Relaxed structures from a DFT study of one Sn atom on free-standing monolayer 1H-MoS2 with a vacancy of one Mo and three of its S neighbours (cut from the upper face)

They can include metastable forms and reference structures, such as a clean host or a free molecule. Learned potentials proposed many of the starting structures, and made any amorphous part.

A slab (Mo26S51Sn), relaxed in r2SCAN+rVV10:
78
Lattice="14.2758 8.2421 0 -14.2758 8.2421 0 0 0 17" pbc="T T F"
S -1.593 4.61 6.649
S 1.605 4.631 6.65
S 11.088 10.053 6.626
S 0.054 1.79 6.741
S -4.774 4.56 6.719
S 4.764 4.575 6.69
S -9.535 7.293 6.71
S -6.34 7.302 6.721
S -3.177 7.316 6.718
S 0 7.342 6.708
S 3.176 7.339 6.716
S 6.328 7.331 6.706
S 9.494 7.327 6.652
S -11.07 9.989 6.652
S -7.912 10.055 6.696
S -4.748 10.054 6.715
S -1.583 10.067 6.734
S 1.58 10.077 6.734
S 4.743 10.089 6.734
S 7.91 10.076 6.723
S -6.337 12.811 6.696
S -3.127 12.793 6.695
S 0.032 12.832 6.715
S 6.314 12.821 6.75
S 3.122 12.87 6.753
S -1.27 15.694 7.249
Mo -1.584 2.739 8.123
Mo 1.618 2.777 8.128
Mo 0.002 5.486 8.232
Mo 11.078 8.206 8.151
Mo -9.512 10.976 8.23
Mo -4.734 13.737 8.237
Mo -6.351 5.479 8.288
Mo -3.171 5.473 8.26
Mo 3.18 5.492 8.253
Mo 6.346 5.49 8.251
Mo -11.072 8.24 8.276
Mo -7.928 8.229 8.261
Mo -4.759 8.226 8.278
Mo -1.588 8.229 8.276
Mo 1.586 8.237 8.278
Mo 4.754 8.244 8.28
Mo 7.923 8.229 8.261
Mo -6.337 10.978 8.257
Mo -3.177 10.974 8.286
Mo -0.005 10.983 8.295
Mo 3.156 10.999 8.291
Mo 6.334 10.986 8.294
Mo 9.533 10.956 8.253
Mo -1.587 13.677 8.252
Mo 1.519 13.742 8.317
Mo 4.719 13.751 8.301
S -13.081 7.632 9.175
S 3.112 1.841 9.785
S -4.743 4.539 9.819
S -1.554 4.502 9.77
S 1.562 4.533 9.778
S 4.765 4.558 9.799
S -6.349 7.316 9.835
S -3.17 7.295 9.829
S -0.001 7.296 9.817
S 3.171 7.307 9.829
S 6.349 7.313 9.822
S 9.567 7.317 9.781
S -9.541 7.365 9.84
S 11.224 9.967 9.757
S -7.936 10.075 9.803
S -4.767 10.062 9.833
S -1.592 10.054 9.843
S 1.58 10.062 9.843
S 4.746 10.073 9.848
S 7.95 10.053 9.823
S -6.328 12.825 9.795
S -3.18 12.842 9.826
S 6.326 12.821 9.848
S -0.053 12.847 9.868
S 3.09 12.848 9.851
Sn 0.077 1.747 10.374

A slab (Mo26S51Sn), relaxed in r2SCAN+rVV10:
78
Lattice="14.2758 8.2421 0 -14.2758 8.2421 0 0 0 17" pbc="T T F"
Sn -13.191 7.619 6.536
S -3.203 1.848 7.204
S -4.78 4.583 7.33
S -1.601 4.56 7.263
S 1.641 4.577 7.295
S 4.763 4.578 7.337
S -6.372 7.322 7.341
S -3.184 7.32 7.323
S 0.004 7.322 7.316
S 3.185 7.339 7.332
S 6.344 7.339 7.324
S 9.525 7.348 7.264
S -11.112 10.012 7.322
S -7.939 10.073 7.333
S -4.764 10.056 7.332
S -1.583 10.07 7.335
S 1.583 10.08 7.331
S 4.749 10.099 7.341
S 7.916 10.09 7.331
S -6.34 12.819 7.317
S -3.146 12.775 7.294
S 0.05 12.858 7.32
S -7.964 4.598 7.358
S -9.6 7.327 7.366
S 3.133 12.892 7.363
S 0.128 1.576 7.708
S -1.303 15.587 7.701
Mo -1.606 2.709 8.742
Mo 11.125 8.277 8.742
Mo 1.64 2.803 8.85
Mo 0.011 5.459 8.843
Mo -4.723 13.745 8.843
Mo -1.609 13.664 8.845
Mo -4.742 2.737 8.86
Mo -9.557 5.517 8.917
Mo -6.359 5.495 8.9
Mo -3.167 5.479 8.867
Mo 3.18 5.509 8.894
Mo 6.354 5.505 8.877
Mo -11.187 8.249 8.941
Mo -7.96 8.249 8.892
Mo -4.769 8.23 8.891
Mo -1.59 8.228 8.875
Mo 1.589 8.242 8.881
Mo 7.947 8.245 8.868
Mo 4.764 8.257 8.892
Mo -9.52 10.986 8.89
Mo -6.344 10.987 8.882
Mo -3.181 10.975 8.892
Mo 0.002 10.993 8.888
Mo 3.152 11.012 8.891
Mo 6.337 11.002 8.9
Mo 1.54 13.805 8.937
S -12.931 7.465 10.295
S -3.043 1.756 10.36
S -1.551 4.477 10.367
S -4.742 4.559 10.43
S 1.563 4.582 10.441
S 4.773 4.583 10.439
S 7.961 4.6 10.413
S -3.168 7.3 10.434
S -0.004 7.29 10.412
S 3.177 7.339 10.448
S 6.369 7.336 10.436
S 9.622 7.345 10.369
S -7.937 10.083 10.443
S -4.766 10.064 10.447
S -1.583 10.058 10.438
S 1.575 10.075 10.442
S 7.955 10.07 10.431
S -3.185 12.841 10.439
S 3.111 1.861 10.464
S -7.947 4.588 10.463
S -6.364 7.328 10.45
S -9.579 7.372 10.458
S 4.746 10.09 10.45
S -0.057 12.861 10.46
S 3.102 12.852 10.457

A slab (Mo26S51Sn), relaxed in r2SCAN+rVV10:
78
Lattice="14.2758 8.2421 0 -14.2758 8.2421 0 0 0 17" pbc="T T F"
Sn -1.015 1.075 6.148
S -1.728 15.446 7.286
S 9.407 7.313 7.508
S 11.087 10.075 7.487
S -3.181 12.749 7.54
S -1.586 4.595 7.592
S -3.184 7.33 7.649
S 6.315 7.337 7.643
S -4.772 10.049 7.639
S -1.574 10.061 7.626
S 7.905 10.107 7.639
S -6.39 12.791 7.604
S 0.068 12.845 7.586
S 1.622 4.532 7.676
S -7.969 4.609 7.697
S -4.785 4.603 7.654
S 4.742 4.575 7.679
S -9.593 7.336 7.713
S -6.372 7.326 7.675
S 0.012 7.316 7.658
S 3.176 7.326 7.674
S -11.112 10.028 7.681
S -7.949 10.061 7.671
S 1.604 10.071 7.651
S 4.756 10.091 7.669
S 3.162 12.871 7.673
S 0.089 1.393 8.426
Mo 11.077 8.147 8.922
Mo -1.628 13.746 9.015
Mo -1.574 2.786 9.089
Mo -4.757 13.731 9.09
Mo -4.741 2.74 9.16
Mo 4.766 2.75 9.243
Mo -6.354 5.5 9.232
Mo -3.17 5.493 9.199
Mo 0.005 5.465 9.201
Mo 3.175 5.508 9.248
Mo 6.349 5.502 9.198
Mo -7.944 8.243 9.238
Mo -4.765 8.24 9.215
Mo -1.588 8.241 9.197
Mo 1.588 8.247 9.218
Mo 7.937 8.248 9.162
Mo 4.761 8.255 9.223
Mo -6.343 10.987 9.196
Mo -3.171 10.989 9.165
Mo 0.001 11.005 9.169
Mo 3.168 11.004 9.217
Mo 6.342 11.001 9.226
Mo 1.574 13.751 9.231
Mo 1.679 2.782 9.274
Mo -11.124 8.287 9.297
Mo 4.715 13.759 9.26
S 1.184 15.756 10.214
S 9.64 7.311 10.629
S 11.24 9.91 10.588
S -4.736 4.542 10.749
S -1.575 4.507 10.73
S -1.581 10.095 10.734
S 7.978 10.068 10.738
S -6.3 12.844 10.714
S -3.146 12.909 10.655
S -0.117 12.92 10.678
S -7.943 4.585 10.795
S 1.564 4.597 10.814
S 4.786 4.598 10.785
S -6.344 7.329 10.79
S -3.168 7.32 10.761
S -0.009 7.314 10.753
S 3.177 7.349 10.788
S 6.384 7.337 10.754
S -9.56 7.369 10.82
S -7.907 10.087 10.779
S -4.74 10.095 10.751
S 1.562 10.098 10.758
S 4.757 10.087 10.782
S 3.09 12.835 10.795
S 3.171 1.858 10.852

A slab (Mo26S51Sn), relaxed in r2SCAN+rVV10:
78
Lattice="14.2758 8.2421 0 -14.2758 8.2421 0 0 0 17" pbc="T T F"
S 12.478 7.218 6.753
S -3.186 1.84 6.997
S -1.566 4.507 7.04
S 7.903 4.571 7.047
S 9.432 7.338 6.976
S -3.189 12.77 6.978
S 0.055 12.879 7.048
S -7.969 4.605 7.125
S -4.768 4.575 7.086
S 1.626 4.559 7.062
S 4.753 4.595 7.085
S -9.567 7.326 7.113
S -6.351 7.315 7.091
S -3.162 7.293 7.077
S 0.009 7.31 7.079
S 3.166 7.343 7.096
S 6.31 7.355 7.079
S -11.058 10.027 7.102
S -4.758 10.046 7.066
S -7.926 10.072 7.079
S -1.572 10.071 7.065
S 1.584 10.097 7.092
S 4.728 10.12 7.109
S 7.905 10.101 7.082
S 3.118 12.933 7.123
S 0.169 1.587 7.21
Mo -1.545 2.667 8.543
Mo 11.047 8.2 8.458
Mo -1.647 13.725 8.492
Mo 1.639 2.782 8.606
Mo 4.788 2.77 8.646
Mo -3.144 5.446 8.627
Mo 0.011 5.443 8.617
Mo 6.343 5.514 8.625
Mo 9.522 5.503 8.555
Mo -7.93 8.245 8.646
Mo -4.748 8.224 8.634
Mo -1.582 8.23 8.624
Mo 1.579 8.251 8.645
Mo 7.92 8.25 8.619
Mo -6.333 10.988 8.62
Mo -3.173 10.988 8.605
Mo -0.011 11.019 8.625
Mo 9.523 10.977 8.621
Mo -9.558 5.536 8.688
Mo -6.345 5.495 8.657
Mo 3.168 5.504 8.654
Mo -11.061 8.275 8.718
Mo 4.741 8.269 8.653
Mo 3.137 11.045 8.661
Mo 6.329 11.008 8.662
Mo 1.543 13.833 8.685
Sn 13.807 8.012 8.834
S 9.577 7.318 10.115
S 11.179 9.981 10.105
S -3.167 12.877 10.115
S 3.167 1.91 10.207
S -1.534 4.447 10.156
S -7.942 4.595 10.222
S -4.734 4.554 10.189
S 1.56 4.558 10.202
S 4.779 4.603 10.199
S 7.96 4.599 10.151
S -6.331 7.33 10.202
S -3.151 7.29 10.18
S -0.01 7.295 10.175
S 3.161 7.34 10.208
S 6.349 7.343 10.19
S -9.506 7.377 10.247
S -12.727 7.522 10.212
S -7.905 10.089 10.193
S -4.741 10.076 10.176
S -1.59 10.08 10.173
S 1.552 10.101 10.195
S 4.729 10.107 10.212
S 7.944 10.071 10.191
S -0.097 12.914 10.156
S 3.079 12.884 10.236

A slab (Mo26S51Sn), relaxed in r2SCAN+rVV10:
78
Lattice="14.2758 8.2421 0 -14.2758 8.2421 0 0 0 17" pbc="T T F"
S -0.001 1.845 6.855
S -3.207 1.851 6.923
S 3.204 1.852 6.923
S -1.611 4.592 6.948
S 1.609 4.592 6.948
S -12.679 7.32 6.854
S -9.495 7.341 6.948
S 9.494 7.341 6.948
S 12.678 7.32 6.854
S -3.172 12.794 6.948
S -0.001 12.783 6.924
S 3.17 12.794 6.948
S -7.925 4.575 7.023
S -4.769 4.579 7.028
S 4.768 4.579 7.028
S 7.923 4.575 7.023
S -6.342 7.331 7.042
S -3.179 7.328 7.042
S -0.001 7.334 7.023
S 3.177 7.328 7.042
S 6.34 7.331 7.042
S -7.927 10.083 7.028
S -4.758 10.069 7.042
S -1.582 10.065 7.028
S 1.58 10.066 7.028
S 4.756 10.069 7.042
S 7.925 10.083 7.028
Mo -1.564 2.732 8.409
Mo 1.562 2.733 8.409
Mo -11.13 8.231 8.409
Mo 11.128 8.231 8.409
Mo -1.585 13.764 8.41
Mo 1.583 13.765 8.41
Mo -9.553 5.515 8.532
Mo -0.001 5.456 8.532
Mo 9.551 5.515 8.532
Mo -4.743 2.738 8.565
Mo 4.741 2.738 8.564
Mo -6.35 5.496 8.59
Mo -3.162 5.473 8.575
Mo 3.16 5.473 8.574
Mo 6.348 5.496 8.59
Mo -7.957 8.244 8.575
Mo -4.76 8.242 8.604
Mo -1.586 8.238 8.59
Mo 1.584 8.238 8.59
Mo 4.758 8.243 8.604
Mo 7.955 8.244 8.575
Mo -6.343 10.993 8.59
Mo -3.16 11.01 8.575
Mo -0.001 11.009 8.565
Mo 3.158 11.01 8.575
Mo 6.341 10.993 8.59
Sn 14.275 8.241 8.902
S -3.037 1.753 10.038
S 3.035 1.753 10.038
S -0.001 12.978 10.038
S -1.541 4.469 10.07
S 1.539 4.469 10.07
S -7.97 4.602 10.122
S -4.745 4.558 10.135
S 4.742 4.558 10.135
S 7.968 4.602 10.122
S -9.638 7.342 10.07
S -6.372 7.331 10.146
S -3.164 7.302 10.146
S -0.001 7.282 10.122
S 3.162 7.302 10.146
S 6.37 7.331 10.146
S 9.635 7.342 10.07
S -7.958 10.072 10.135
S -4.743 10.095 10.146
S -1.577 10.097 10.135
S 1.574 10.098 10.135
S 4.741 10.095 10.146
S 7.956 10.072 10.135
S -3.101 12.917 10.071
S 3.099 12.917 10.07

A slab (Mo26S51Sn), relaxed in r2SCAN+rVV10:
78
Lattice="14.2758 8.2421 0 -14.2758 8.2421 0 0 0 17" pbc="T T F"
S -7.942 4.586 6.846
S -1.588 4.555 6.835
S 1.616 4.569 6.835
S -9.513 7.333 6.795
S -6.325 7.333 6.839
S 9.542 7.343 6.839
S 1.581 10.046 6.844
S -11.085 10.077 6.788
S -7.91 10.094 6.845
S 4.764 10.054 6.84
S -3.147 12.802 6.836
S 0.008 12.802 6.786
S 3.168 12.815 6.796
S -3.179 1.837 6.853
S -4.761 4.586 6.852
S 4.774 4.591 6.861
S 7.953 4.591 6.863
S -3.165 7.318 6.86
S 0.002 7.305 6.861
S 3.181 7.313 6.862
S 6.358 7.326 6.862
S -4.743 10.075 6.861
S -1.589 10.056 6.86
S 7.925 10.073 6.853
S 0.027 1.703 7.035
S -1.449 15.615 7.052
Mo 1.595 2.752 8.334
Mo -11.054 8.295 8.34
Mo -1.58 13.722 8.335
Mo 1.563 13.667 8.339
Mo -1.595 2.744 8.387
Mo -4.78 2.762 8.407
Mo 4.763 2.753 8.396
Mo -9.557 5.519 8.37
Mo -6.352 5.507 8.401
Mo -3.163 5.485 8.415
Mo 0.001 5.457 8.406
Mo 3.179 5.487 8.424
Mo 6.359 5.499 8.418
Mo 9.554 5.515 8.409
Mo -7.921 8.246 8.378
Mo -4.751 8.241 8.415
Mo -1.582 8.229 8.417
Mo 1.592 8.226 8.412
Mo 4.765 8.237 8.415
Mo 7.947 8.241 8.416
Mo 11.106 8.258 8.392
Mo -6.327 10.994 8.413
Mo -3.162 10.988 8.424
Mo -0.001 10.983 8.396
Mo 3.175 10.98 8.377
Mo 6.331 10.991 8.401
S -13.079 7.552 9.029
S 3.11 1.826 9.935
S -7.97 4.602 9.938
S -9.561 7.371 9.921
S -7.929 10.07 9.948
S 1.591 10.074 9.947
S 3.111 12.837 9.921
S -0.023 12.875 9.938
S -3.206 1.856 9.982
S -1.561 4.534 9.97
S 1.563 4.522 9.952
S -4.774 4.593 9.962
S 4.772 4.567 9.971
S -6.356 7.333 9.958
S -3.166 7.315 9.973
S 0.007 7.298 9.963
S 3.177 7.319 9.976
S 6.359 7.328 9.974
S 9.572 7.33 9.973
S -4.75 10.074 9.976
S -1.569 10.068 9.97
S 4.748 10.081 9.959
S 7.913 10.082 9.963
S -6.314 12.831 9.964
S -3.131 12.868 9.952
Sn -0.817 0.491 10.214
